Relaxed crystal structures

Sr5In2Al3Sn (P-6m2), relaxed in r2SCAN:
{"group": "P-6m2", "cell": {"a": 5.873, "c": 11.035}, "sites": [["Sr", "1a", 0, 0, 0], ["Sr", "2h", "1/3", "2/3", 0.3285], ["Sr", "2i", "2/3", "1/3", 0.1904], ["In", "2g", 0, 0, 0.3017], ["Al", "3k", 0.8233, 0.1767, 0.5], ["Sn", "1c", "1/3", "2/3", 0]]}

Ba5Al5Sn (P-6m2), relaxed in r2SCAN:
{"group": "P-6m2", "cell": {"a": 6.071, "c": 11.225}, "sites": [["Ba", "1a", 0, 0, 0], ["Ba", "2h", "1/3", "2/3", 0.3278], ["Ba", "2i", "2/3", "1/3", 0.2009], ["Al", "2g", 0, 0, 0.3267], ["Al", "3k", 0.8209, 0.1791, 0.5], ["Sn", "1c", "1/3", "2/3", 0]]}

La3Cu4Sn4 (Immm), relaxed in r2SCAN:
{"group": "Immm", "cell": {"a": 15.283, "b": 7.077, "c": 4.661}, "sites": [["La", "2d", 0.5, 0, 0.5], ["La", "4e", 0.1359, 0, 0], ["Cu", "8n", 0.335, 0.1781, 0], ["Sn", "4f", 0.2166, 0.5, 0], ["Sn", "4h", 0, 0.1976, 0.5]]}

Li7NiSn3 (R3m), relaxed in r2SCAN:
{"group": "R3m", "cell": {"a": 4.534, "c": 30.554}, "sites": [["Sn", "3a", 0, 0, 0], ["Li", "3a", 0, 0, 0.0848], ["Li", "3a", 0, 0, 0.1744], ["Li", "3a", 0, 0, 0.2699], ["Ni", "3a", 0, 0, 0.3577], ["Sn", "3a", 0, 0, 0.4444], ["Sn", "3a", 0, 0, 0.5416], ["Li", "3a", 0, 0, 0.6366], ["Li", "3a", 0, 0, 0.723], ["Li", "3a", 0, 0, 0.818], ["Li", "3a", 0, 0, 0.906]]}

Li5NiCu2Sn3 (I-4m2), relaxed in r2SCAN:
{"group": "I-4m2", "cell": {"a": 4.333, "c": 18.579}, "sites": [["Ni", "2a", 0, 0, 0], ["Cu", "4e", 0, 0, 0.3338], ["Sn", "4f", 0, 0.5, 0.0716], ["Sn", "2d", 0, 0.5, 0.75], ["Li", "4e", 0, 0, 0.1603], ["Li", "2c", 0, 0.5, 0.25], ["Li", "4f", 0, 0.5, 0.9208]]}

Li2Mg6NiCu6Sn7 (R3), relaxed in r2SCAN:
{"group": "R3", "cell": {"a": 11.559, "c": 10.687}, "sites": [["Sn", "3a", 0, 0, 0.004], ["Sn", "9b", 0.4229, 0.1391, -0.0076], ["Sn", "9b", 0.561, 0.848, -0.0042], ["Ni", "3a", 0, 0, 0.2431], ["Cu", "9b", 0.4315, 0.146, 0.2422], ["Cu", "9b", 0.5681, 0.8512, 0.25], ["Li", "3a", 0, 0, 0.4864], ["Mg", "9b", 0.4292, 0.1447, 0.4948], ["Mg", "9b", 0.5828, 0.8699, 0.4999], ["Li", "3a", 0, 0, 0.743]]}
